Relaxed structures: amorphous Ge30Se51Te19

A learned potential made each cell by melting and quenching, and DFT then relaxed it at 0 K.

A cell of the glass, with its volume free (Ge30Se51Te19), relaxed in r2SCAN+rVV10:
100
Lattice="14.7446 0 0 0 14.7446 0 0 0 14.7446" pbc="T T T"
Ge 8.948 12.779 0.258
Se 1.156 9.996 0.381
Te 13.414 10.618 0.468
Se 9.984 10.619 0.589
Se 10.588 14.402 0.835
Se 1.82 3.06 0.878
Ge 13.11 5.409 1.105
Ge 6.502 0.83 1.408
Se 10.966 6.323 1.391
Se 6.912 13.193 1.427
Se 0.191 6.923 1.491
Te 13.774 0.439 1.803
Te 4.633 8.888 1.79
Se 8.226 2.202 2.353
Se 4.432 4.736 2.404
Ge 0.357 2.449 2.619
Ge 3.4 2.642 2.628
Se 4.5 0.541 2.666
Ge 9.719 0.401 2.951
Se 7.977 5.966 3.026
Se 13.351 4.124 3.191
Se 1.742 12.397 3.192
Te 6.524 9.943 3.437
Te 2.6 8.454 3.626
Ge 14.517 6.325 3.739
Ge 14.485 13.492 3.684
Te 12.418 11.906 3.915
Ge 6.14 4.828 4.04
Se 11.383 1.213 4.428
Se 1.846 2.228 4.431
Ge 0.862 10.413 4.444
Se 12.66 7.599 4.538
Ge 7.285 7.731 4.499
Se 8.56 13.744 4.477
Te 6.742 2.562 5.104
Te 1.565 6.102 5.548
Se 5.582 6.496 5.653
Se 9.067 8.509 5.875
Se 14.479 14.396 5.907
Ge 10.043 0.061 6.05
Se 10.469 4.699 6.281
Ge 12.318 6.203 6.433
Ge 12.949 12.614 6.367
Te 14.267 4.515 6.707
Se 6.841 12.716 6.723
Te 1.788 10.956 6.961
Te 3.944 0.446 7.109
Te 4.883 3.107 7.141
Se 9.052 1.652 7.526
Se 11.017 13.277 7.576
Se 5.608 9.176 7.739
Te 13.951 10.682 7.823
Ge 7.871 8.453 7.925
Ge 10.069 5.572 8.446
Se 11.656 7.377 8.413
Ge 6.637 11.225 8.497
Ge 6.309 14.409 8.522
Se 12.909 1.367 8.678
Se 1.511 2.917 8.68
Se 7.902 6.357 9.004
Se 8.718 10.252 9.229
Ge 10.647 1.871 9.309
Te 4.377 5.988 9.282
Ge 2.699 0.994 9.369
Te 1.908 7.112 9.453
Te 1.504 13.485 9.843
Ge 14.315 2.685 10.065
Se 5.522 12.53 10.061
Se 10.137 3.991 10.216
Se 13.66 4.945 10.226
Se 4.302 1.654 11.015
Ge 4.207 4.07 11.106
Te 10.018 0.339 11.282
Se 7.612 1.122 11.253
Te 4.312 9.678 11.438
Se 11.458 10.18 11.508
Se 0.548 10.799 11.555
Se 6.319 4.786 12.02
Ge 1.926 6.751 12.023
Ge 0.312 14.278 12.013
Se 0.204 1.88 12.196
Se 10.999 6.726 12.327
Se 8.1 8.615 12.35
Se 12.804 13.576 12.278
Ge 13.09 5.566 12.43
Se 2.344 4.478 12.535
Ge 13.223 11.267 12.668
Se 8.402 12.477 12.719
Ge 7.392 2.866 12.906
Se 14.528 7.394 12.947
Se 3.856 7.726 13.005
Ge 9.574 10.404 12.98
Se 4.143 11.499 13.18
Ge 1.816 11.54 13.477
Se 9.517 3.378 13.875
Se 13.211 3.841 14.089
Ge 9.784 5.757 14.129
Se 1.422 13.798 14.056
Se 5.642 2.007 14.325
Te 7.764 7.365 14.541

A cell of the glass, with its volume free (Ge30Se51Te19), relaxed in r2SCAN+rVV10:
100
Lattice="14.7698 0 0 0 14.7698 0 0 0 14.7698" pbc="T T T"
Ge 14.266 9.263 0.327
Se 3.415 0.011 0.443
Se 1.451 3.35 0.508
Ge 8.48 12.121 0.555
Se 13.338 12.809 0.634
Se 11.94 9.458 0.731
Se 11.655 6.224 0.819
Se 6.979 10.223 0.893
Se 0.442 11.418 0.907
Ge 11.697 3.86 1.117
Se 8.214 6.265 1.257
Te 7.386 14.351 1.316
Se 4.499 7.475 1.388
Te 0.586 7.336 1.683
Te 10.02 0.444 1.804
Te 9.305 3.127 1.752
Se 13.637 0.954 2.074
Ge 12.038 11.392 2.07
Ge 6.266 6.314 2.507
Se 9.789 11.939 2.566
Ge 9.128 8.016 2.834
Te 12.965 6.765 2.941
Te 4.75 11.501 2.929
Te 13.493 3.448 2.957
Ge 4.635 8.93 3.25
Se 5.881 4.134 3.297
Se 4.994 0.939 3.854
Se 13.271 11.118 4.122
Se 6.698 7.969 4.237
Se 10.007 6.261 4.438
Se 2.881 8.265 4.643
Se 2.876 12.078 4.639
Se 11.041 13.853 5.074
Te 1.459 2.061 5.338
Ge 4 2.233 5.61
Ge 6.331 0.41 5.735
Te 4.963 4.651 5.656
Te 9.442 10.109 5.745
Ge 11.586 11.615 5.735
Se 8.341 1.7 5.818
Se 0.735 5.764 5.919
Se 7.227 13.001 5.85
Ge 3.179 10.173 6.012
Ge 10.567 7.782 6.147
Se 12.93 8.357 6.28
Ge 9.12 14.32 6.396
Te 12.648 1.114 6.882
Te 5.452 9.931 7.123
Ge 1.132 3.798 7.226
Se 12.302 4.746 7.432
Ge 13.936 6.563 7.446
Se 4.794 0.959 7.467
Se 1.339 9.999 7.503
Te 0.94 13.655 7.709
Se 12.678 11.761 7.827
Se 9.402 7.165 8.124
Ge 13.861 2.926 8.393
Ge 11.931 13.95 8.507
Se 3.044 4.189 8.63
Se 9.569 13.978 8.685
Ge 2.147 11.71 8.967
Te 4.758 11.905 9.066
Ge 10.701 5.455 9.161
Se 1.312 0.812 9.287
Se 9.614 3.359 9.307
Se 14.755 6.705 9.683
Se 3.876 7.98 9.684
Ge 11.908 8.977 9.734
Ge 2.342 6.172 9.85
Se 9.925 10.466 10.061
Se 6.052 4.7 10.646
Se 13.723 3.149 10.762
Se 12.531 14.06 10.79
Ge 14.317 0.835 10.986
Ge 8.173 3.663 11.179
Te 11.662 6.61 11.243
Te 1.247 11.836 11.394
Te 3.434 13.652 11.395
Ge 8.798 6.944 11.604
Te 13.181 10.311 11.721
Se 6.794 10.945 11.843
Se 7.311 1.561 11.863
Se 3.268 2.26 11.893
Ge 3.958 7.717 12.061
Ge 5.459 3.038 12.239
Se 2.459 5.867 12.223
Ge 9.11 10.418 12.231
Se 6.154 7.285 12.944
Se 14.558 8.483 12.882
Se 8.976 4.869 13.005
Se 0.373 0.238 13.147
Se 3.558 9.694 13.368
Se 9.392 8.45 13.474
Se 9.943 12.28 13.477
Ge 5.941 9.594 13.57
Te 5.056 13.585 13.637
Se 12.476 2.923 13.823
Ge 3.274 2.211 14.282
Se 5.249 3.536 14.575
Ge 14.385 1.87 14.753

A cell of the glass, with its volume free (Ge30Se51Te19), relaxed in r2SCAN+rVV10:
100
Lattice="14.7299 0 0 0 14.7299 0 0 0 14.7299" pbc="T T T"
Ge 1.355 8.206 0.218
Se 3.519 7.234 0.478
Se 13.434 2.009 0.732
Se 12.33 12.264 0.692
Ge 11.28 2.992 0.917
Te 7.921 6.498 0.998
Se 1.351 10.399 0.982
Se 14.435 6.668 1.056
Se 11.192 5.329 1.281
Ge 9.893 12.613 1.291
Se 3.301 0.395 1.798
Se 6.511 12.673 1.765
Ge 5.683 0.2 1.956
Se 9.26 10.334 2.038
Se 1.658 3.942 2.46
Se 10.005 1.912 2.671
Ge 14.332 2.814 2.763
Ge 2.475 1.907 3.438
Ge 7.383 6.944 3.475
Se 5.998 8.862 3.576
Ge 7.544 13.236 3.84
Se 14.53 12.281 3.864
Se 0.352 0.923 3.983
Se 12.919 4.296 4.01
Se 3.604 11.938 4.021
Te 10.227 13.413 3.971
Se 6.639 0.697 4.102
Se 6.118 5.057 4.17
Se 2.486 7.518 4.336
Ge 11.141 2.818 4.543
Se 9.545 7.328 4.607
Se 13.618 8.69 4.684
Ge 1.601 11.412 5.208
Ge 4.598 8.118 5.333
Ge 13.139 10.956 5.26
Se 3.772 2.28 5.377
Te 10.571 11.034 5.417
Ge 1.08 8.973 5.548
Se 7.299 11.783 5.649
Se 9.259 3.719 5.907
Ge 4.95 11.755 5.97
Se 11.867 1.308 6.227
Te 1.905 3.61 6.504
Te 5.564 5.982 6.498
Ge 9.898 6.079 6.582
Se 12.245 6.039 6.786
Se 4.388 9.72 7.103
Se 4.576 13.683 7.285
Se 1.459 12.409 7.393
Ge 13.967 11.573 7.517
Te 0.56 1.462 7.573
Ge 10.283 2.321 7.682
Se 5.669 2.608 8.038
Te 1.036 8.348 8.095
Se 8.931 0.499 8.35
Se 12.482 13.216 8.434
Se 8.543 6.343 8.523
Se 13.638 9.573 8.76
Se 7.621 11.647 8.906
Ge 12.477 5.235 9.01
Ge 5.59 12.77 9.246
Se 0.089 4.894 9.328
Ge 7.056 1.411 9.547
Se 11.057 3.409 9.633
Te 3.824 2.948 9.787
Te 0.25 2.456 10.145
Te 5.908 6.726 10.131
Se 12.085 7.15 10.348
Ge 6.959 9.696 10.286
Te 3.849 11.189 10.361
Ge 9.737 7.168 10.496
Ge 13.216 13.083 10.68
Se 9.369 9.437 10.839
Se 0.74 13.919 10.792
Se 5.989 14.488 10.839
Ge 5.664 4.282 11.064
Te 3.292 7.367 11.101
Se 7.71 3.011 11.154
Se 12.862 10.97 11.719
Se 11.859 14.426 12.077
Se 9.153 5.755 12.37
Te 0.529 8.059 12.418
Te 5.683 11.024 12.417
Se 12.734 4.657 12.768
Se 9.21 11.807 13.182
Ge 11.579 12.31 13.219
Se 1.687 4.245 13.295
Ge 3.419 5.899 13.252
Se 5.335 4.567 13.418
Ge 1.767 11.136 13.364
Te 0.82 13.792 13.398
Se 10.096 2.587 13.644
Ge 14.64 5.763 13.569
Ge 11.075 6.123 13.737
Se 3.246 13.086 13.683
Te 8.798 0.449 14.08
Te 6.826 8.546 14.196
Te 11.571 8.621 14.266
Te 6.291 1.448 14.519
Ge 9.162 9.72 14.477

A cell of the glass, with its volume free (Ge30Se51Te19), relaxed in r2SCAN+rVV10:
100
Lattice="14.7086 0 0 0 14.7086 0 0 0 14.7086" pbc="T T T"
Te 14.526 10.351 0.222
Se 1.336 13.507 0.207
Se 14.284 4.523 0.617
Se 6.771 13.246 0.706
Se 10.551 9.413 0.752
Ge 12.234 5.78 1.403
Ge 4.939 12.012 1.555
Te 5.383 7.126 1.738
Ge 11.045 1.789 1.996
Se 5.65 2.069 1.992
Ge 3.862 3.633 1.954
Se 2.083 1.888 2.133
Se 13.981 8.486 2.161
Ge 14.671 3.079 2.433
Te 13.397 0.808 2.534
Te 7.95 6.632 2.669
Ge 12.007 9.636 2.675
Se 9.463 0.209 2.838
Se 3.386 13.39 2.774
Se 12.57 11.951 3.072
Te 10.985 4.063 3.245
Se 5.459 10.557 3.37
Te 4.069 5.495 3.726
Ge 5.828 2.158 4.404
Se 0.135 4.352 4.387
Se 11.186 8.194 4.401
Se 1.471 10.596 4.356
Ge 3.601 11.638 4.36
Se 8.036 2.983 4.716
Se 9.155 11.574 4.984
Ge 11.304 12.587 4.993
Se 6.093 14.581 5.048
Te 10.349 0.291 5.21
Ge 12.804 3.178 5.208
Te 7.723 5.469 5.165
Se 1.025 14.325 5.441
Te 3.764 3.096 5.559
Se 14.444 7.974 5.599
Se 4.088 8.238 5.744
Ge 9.654 9.42 5.712
Se 7.467 8.458 5.808
Ge 1.812 8.985 6.032
Se 4.102 11.994 6.668
Te 11.772 5.211 6.793
Se 12.533 12.111 6.992
Ge 2.496 13.681 7.21
Ge 14.111 13.886 7.163
Ge 5.894 0.29 7.371
Ge 13.863 6.496 7.391
Se 13.299 1.34 7.761
Se 1.32 5.556 7.913
Ge 4.458 8.342 8.107
Ge 7.982 8.359 8.138
Se 10.163 9.302 8.055
Se 3.714 0.633 8.321
Te 6.879 2.421 8.426
Se 6.819 13.076 8.399
Se 4.461 6.032 8.573
Te 2.2 9.589 8.701
Se 0.86 13 8.82
Se 8.138 6.104 8.857
Se 9.146 1.389 8.994
Se 6.183 9.556 9.186
Ge 1.16 7.264 9.548
Se 13.565 7.738 9.465
Se 9.974 12.495 9.992
Ge 8.262 14.103 9.956
Ge 13.729 1.511 10.126
Te 13.655 4.165 10.332
Se 1.212 1.133 10.938
Ge 4.204 5.949 10.926
Se 4.118 3.595 11.008
Se 11.183 4.223 10.99
Se 12.041 0.31 11.16
Ge 7.791 6.184 11.216
Te 8.011 3.645 11.72
Se 2.136 6.928 11.67
Se 11.832 10.357 11.838
Se 7.332 14.674 12.081
Se 5.818 7.089 12.202
Se 9.467 7.587 12.151
Ge 10.075 11.919 12.293
Te 4.208 11.98 12.533
Ge 11.064 5.904 12.676
Se 8.044 10.725 12.717
Te 0.389 2.698 12.908
Te 0.033 12.635 12.851
Ge 6.665 12.614 13.097
Ge 4.608 3.194 13.285
Se 13.056 7.091 13.275
Ge 12.991 0.111 13.463
Se 4.1 0.896 13.581
Ge 12.359 9.358 13.923
Se 6.87 3.615 13.955
Te 10.516 2.006 14.157
Te 10.674 13.474 14.291
Ge 1.871 1.089 14.433
Se 3.264 4.622 14.574
Se 4.124 10.506 14.594
Se 10.316 4.762 14.66

A cell of the glass, with its volume free (Ge30Se51Te19), relaxed in r2SCAN+rVV10:
100
Lattice="14.7323 0 0 0 14.7323 0 0 0 14.7323" pbc="T T T"
Ge 1.665 1.176 0.276
Te 3.101 9.951 0.33
Se 6.76 11.605 0.341
Se 9.996 14.101 0.341
Se 6.446 7.55 0.446
Ge 4.823 13.011 0.357
Te 0.517 7.445 0.498
Se 14.003 1.43 0.69
Ge 14.709 3.684 0.869
Se 5.46 0.519 0.99
Ge 5.59 9.665 1.108
Se 8.535 2.51 1.359
Se 3.165 12.142 1.791
Te 14.141 12.106 2.149
Ge 9.316 0.462 2.336
Te 11.424 11.976 2.309
Se 2.076 0.584 2.769
Se 4.769 3.469 2.75
Ge 4.405 1.163 3.032
Se 11.186 7.878 3.054
Se 0.14 4.293 3.16
Te 3.555 6.769 3.529
Se 5.7 9.977 3.461
Se 7.812 13.746 3.498
Se 10.909 4.688 3.707
Se 7.638 6.406 3.742
Se 11.085 0.811 3.872
Ge 11.245 10.07 4.031
Ge 0.899 2.286 4.14
Se 1.713 10.073 4.239
Ge 5.8 7.787 4.346
Se 7.738 2.858 4.542
Ge 9.4 7.732 4.622
Ge 3.894 4.463 4.716
Ge 14.73 11.619 4.668
Ge 10.108 2.742 4.802
Se 9.009 10.065 4.886
Ge 7.202 0.621 5.131
Se 4.84 0.322 5.194
Se 14.049 0.923 5.26
Se 2.289 3.131 5.841
Ge 11.537 5.211 5.956
Te 12.875 10.334 5.988
Te 0.655 13.697 6.222
Se 13.818 5.746 6.364
Ge 2.911 9.842 6.443
Se 5.278 4.652 6.623
Se 6.006 8.361 6.662
Se 6.284 12.043 6.742
Se 10.237 7.054 6.75
Se 10.95 3.134 6.978
Se 2.237 7.439 7.091
Se 8.112 0.696 7.32
Ge 4.41 6.744 7.433
Se 0.91 10.69 7.761
Se 10.047 12.106 7.885
Ge 7.947 13.162 8.006
Te 14.059 4.322 8.459
Ge 5.189 12.234 8.852
Se 3.232 13.601 8.934
Te 7.594 6.566 9.282
Ge 2.271 11.46 9.49
Se 4.301 10.198 9.639
Se 13.079 11.795 9.565
Se 11.406 0.555 9.72
Se 5.266 1.653 9.699
Ge 8.089 9.343 9.814
Ge 11.031 12.93 9.881
Te 3.147 2.934 10.047
Te 4.85 6.517 9.977
Se 6.969 13.025 10.171
Te 12.564 5.746 10.262
Se 8.743 3.219 10.401
Se 10.441 8.936 10.606
Te 14.252 7.929 10.682
Te 1.548 0.79 11.098
Te 1.688 6.35 11.158
Ge 6.788 2.364 11.438
Se 14.45 2.6 11.435
Ge 7.97 5.186 11.496
Ge 12.59 1.067 11.729
Ge 13.74 11.911 11.8
Se 6.783 9.294 11.909
Te 1.433 11.085 11.899
Se 9.914 12.585 11.95
Ge 10.594 10.338 12.463
Se 6.071 4.265 12.666
Se 7.479 0.531 12.774
Se 4.224 13.305 12.819
Se 13.572 14.006 12.971
Se 9.353 6.207 13.114
Ge 3.539 0.871 13.228
Te 11.268 2.791 13.177
Se 12.799 10.352 13.31
Ge 8.037 8.19 13.519
Te 2.776 6.982 13.691
Ge 9.257 1.416 14.094
Te 13.421 5.584 14.401
Se 9.633 9.623 14.521
Se 2.161 3.509 14.701

A cell of the glass, with its volume free (Ge30Se51Te19), relaxed in r2SCAN+rVV10:
100
Lattice="14.7645 0 0 0 14.7645 0 0 0 14.7645" pbc="T T T"
Se 1.359 11.326 0.324
Ge 8.216 0.553 0.426
Se 12.301 5.023 0.392
Se 14.324 8.334 0.48
Te 4.229 13.888 0.454
Te 0.167 4.298 0.567
Te 3.239 4.052 0.67
Ge 3.293 9.999 0.827
Ge 11.288 13.785 0.794
Se 8.881 6.118 1.079
Te 5.463 11.503 1.06
Se 8.902 9.729 1.233
Se 8.999 13.265 1.254
Ge 3.144 6.563 1.397
Se 12.713 12.076 1.608
Se 6.756 1.925 1.724
Ge 0.678 6.597 1.71
Se 0.68 0.121 1.779
Ge 2.181 13.054 1.789
Se 11.889 0.837 2.23
Ge 9.163 7.856 2.705
Ge 13.536 13.982 2.847
Se 2.736 9.253 2.978
Se 4.854 6.28 3.097
Te 3.996 2.503 3.2
Se 11.432 7.596 3.362
Ge 8.022 2.266 3.722
Se 10.06 3.552 3.707
Te 5.416 8.748 3.687
Se 0.068 6.374 4.041
Se 13.931 10.261 4.138
Se 10.146 11.365 4.096
Te 2.619 12.144 4.227
Te 6.373 13.611 4.434
Se 7.807 7.832 4.587
Ge 11.682 9.595 4.592
Se 8.443 0.237 4.933
Se 6.777 3.834 5.057
Te 2.529 3.478 5.311
Ge 0.15 8.426 5.269
Ge 3.181 6.161 5.392
Te 13.716 13.532 5.436
Te 4.706 0.802 5.582
Te 2.025 14.488 5.57
Ge 9.014 4.266 5.741
Se 2.168 9.243 6.298
Te 12.267 1.077 6.383
Ge 9.587 11.003 6.374
Se 9.733 6.261 6.796
Se 11.321 9.511 6.944
Se 5.175 6.542 7.001
Se 7.465 10.236 7.12
Se 13.881 7.752 7.339
Se 9.663 2.746 7.485
Se 1.774 5.54 7.808
Se 9.761 12.893 7.797
Ge 1.368 7.901 8.085
Se 4.051 11.213 8.262
Ge 10.552 4.739 8.44
Ge 4.039 5.321 8.643
Se 12.932 4.479 8.672
Te 5.236 3.02 8.849
Ge 8.015 11.708 8.928
Se 0.301 12.483 8.87
Te 12.082 0.231 8.95
Se 3.535 14.761 9.165
Se 0.909 2.73 9.344
Se 6.089 8.316 9.521
Ge 2.601 12.617 9.495
Se 6.544 13.35 9.682
Ge 4.227 9.668 10.068
Se 8.28 1.667 10.285
Ge 13.679 1.848 10.288
Te 1.844 8.678 10.501
Ge 2.157 1.204 10.668
Se 10.105 5.518 10.651
Se 9 10.556 10.833
Ge 12.425 5.025 10.944
Se 3.784 5.756 11.019
Ge 8.436 14.042 11.138
Ge 0.104 12.73 11.217
Ge 4.8 3.641 11.322
Ge 7.028 9.39 11.426
Se 13.912 6.626 11.824
Se 0.201 0.33 11.907
Se 2.352 12.241 11.858
Se 5.059 10.614 12.096
Se 12.759 3.009 12.161
Te 12.739 11.737 12.261
Se 3.385 2.087 12.486
Ge 7.905 2.205 12.473
Se 6.584 4.091 12.859
Se 7.334 7.583 12.893
Se 11.037 8.191 13.042
Te 11.556 14.184 12.957
Se 6.844 0.132 13.224
Ge 12.842 6.947 13.986
Te 9.981 2.162 14.134
Se 3.788 8.005 14.364
Ge 9.102 7.981 14.402
